Relaxed point defects in Cu2HgIn2S5 (Cm)

Each is one defect in a periodic cell, named by the atoms that it adds and removes. Nearby atoms may have rearranged, and its site needn't be the most stable one. Unless it was free, the lattice is the bulk crystal's, which may come from another functional.

Ge in place of one Cu atom (Cu9GeHg5In10S25, charge +3), loosely relaxed in r2SCAN:
50
Lattice="-1.4959 7.9321 5.3887 8.8516 1.983 5.4122 2.9917 3.966 -10.7775" pbc="T T T"
In 4.059 6.039 -7.446
S 1.821 5.949 -6.45
In 7.861 5.954 -6.449
S 5.583 5.917 -5.462
Cu 1.519 3.97 -5.336
Cu 1.515 7.931 -5.333
S 9.674 5.948 -4.647
Cu 5.156 3.961 -4.316
Cu 5.172 7.894 -4.341
S 2.977 3.951 -3.581
S 2.992 7.897 -3.59
S 2.917 11.892 -3.65
Hg 9.151 8.132 -2.969
S 6.623 3.978 -2.536
S 6.624 7.914 -2.549
S 6.556 11.876 -2.524
In 2.683 1.972 -2.127
In 2.581 5.918 -2.088
In 2.538 9.793 -2.074
S 0.32 5.92 -1.097
S 0.311 9.928 -1.08
S 10.622 11.889 -1.117
In 6.363 5.952 -0.994
In 6.322 9.872 -0.999
S 4.062 1.988 -0.05
S 4.064 5.954 -0.065
S 4.032 9.922 -0.081
Cu 0.026 3.961 0.037
Cu 0.053 7.923 0.003
S 8.163 5.981 0.699
S 8.134 9.915 0.668
Cu 3.673 3.986 1.062
Cu 3.677 7.94 1.057
S 1.482 3.976 1.801
S 1.485 7.932 1.792
Hg 7.568 3.994 2.127
Hg 7.705 7.946 2.302
Hg 7.655 11.683 2.397
S 5.115 3.983 2.876
S 5.133 7.946 2.853
In 1.161 5.974 3.257
S 9.156 3.965 4.277
In 4.865 5.985 4.377
In 4.871 9.923 4.368
S 2.555 5.924 5.321
Ge 8.804 1.98 5.355
S 6.655 5.939 6.086
S 6.687 9.932 6.068
Cu 2.15 7.919 6.413
Hg 6.019 7.975 7.497

Ge in place of one Cu atom (Cu9GeHg5In10S25, charge +1), relaxed in r2SCAN:
50
Lattice="-1.4959 7.9321 5.3887 8.8516 1.983 5.4122 2.9917 3.966 -10.7775" pbc="T T T"
In 4.043 6.021 -7.432
In 7.783 5.953 -6.462
S 5.539 5.979 -5.438
Cu 1.513 3.948 -5.312
Cu 1.506 7.792 -5.28
S 9.481 5.97 -4.673
Cu 5.185 3.984 -4.33
Cu 5.168 7.964 -4.322
S 3.006 4.002 -3.592
S 2.99 7.94 -3.56
S 3.106 11.901 -3.374
Hg 9.209 8.08 -3.072
S 6.635 3.983 -2.537
S 6.628 7.965 -2.543
S 6.625 11.899 -2.546
In 2.599 2.027 -2.154
In 2.56 5.952 -2.1
In 2.569 9.857 -2.021
S 10.667 11.56 -1.261
S 0.309 6.037 -1.108
S 10.643 7.853 -1.072
S 0.303 9.942 -1.084
In 6.352 5.977 -1.038
In 6.352 9.925 -1.009
S 4.046 1.97 -0.104
S 4.057 5.952 -0.085
Cu 0.034 7.986 0.038
S 4.072 9.916 -0.032
Cu 0.016 4.121 0.073
S 8.126 5.989 0.664
S 8.133 9.912 0.69
Cu 3.678 3.956 1.007
Cu 3.67 7.923 1.068
S 1.508 3.941 1.776
S 1.476 7.946 1.805
Hg 7.607 3.999 2.184
Hg 7.698 7.918 2.295
Hg 7.72 11.825 2.308
S 5.09 3.973 2.835
S 5.124 7.939 2.856
In 1.109 5.93 3.216
S 9.156 4.247 4.161
In 4.834 5.959 4.356
In 4.854 9.931 4.353
S 2.531 5.95 5.282
Ge -1.456 7.911 5.302
S 6.634 5.961 6.031
S 6.649 9.949 6.055
Cu 2.188 7.926 6.409
Hg 6.149 7.992 7.571

Ge in place of one Cu atom (Cu9GeHg5In10S25, charge +2, atomic moments summing to 0.8 μB), relaxed in r2SCAN:
50
Lattice="-1.4959 7.9321 5.3887 8.8516 1.983 5.4122 2.9917 3.966 -10.7775" pbc="T T T"
In 4.06 6.02 -7.453
S 1.81 5.9 -6.488
In 7.829 5.96 -6.456
S 5.565 5.956 -5.46
Cu 1.517 3.961 -5.332
Cu 1.504 7.831 -5.316
S 9.581 5.962 -4.667
Cu 5.174 3.982 -4.329
Cu 5.171 7.933 -4.33
S 2.995 3.987 -3.591
S 2.99 7.92 -3.577
S 2.997 11.894 -3.523
Hg 9.182 8.098 -3.044
S 6.629 3.984 -2.538
S 6.63 7.944 -2.547
S 6.596 11.894 -2.538
In 2.642 2.013 -2.143
In 2.575 5.942 -2.095
In 2.556 9.836 -2.056
S 10.647 11.672 -1.187
S 0.314 5.999 -1.114
S 0.308 9.936 -1.086
In 6.357 5.968 -1.02
In 6.337 9.908 -1.011
S 4.052 1.982 -0.077
S 4.061 5.957 -0.075
S 4.051 9.926 -0.064
Cu 0.034 7.962 0.021
Cu 0.021 4.076 0.054
S 8.145 5.995 0.676
S 8.126 9.918 0.68
Cu 3.68 3.971 1.037
Cu 3.672 7.94 1.06
S 1.498 3.966 1.793
S 1.475 7.945 1.801
Hg 7.609 4.015 2.172
Hg 7.688 7.939 2.292
Hg 7.691 11.786 2.34
S 5.111 3.985 2.855
S 5.123 7.952 2.857
In 1.13 5.953 3.242
S 9.164 4.184 4.208
In 4.844 5.977 4.362
In 4.862 9.934 4.367
S 2.542 5.94 5.303
S 6.639 5.961 6.053
S 6.658 9.947 6.075
Cu 2.162 7.925 6.421
Hg 6.109 7.98 7.56
Ge 7.358 9.917 10.681
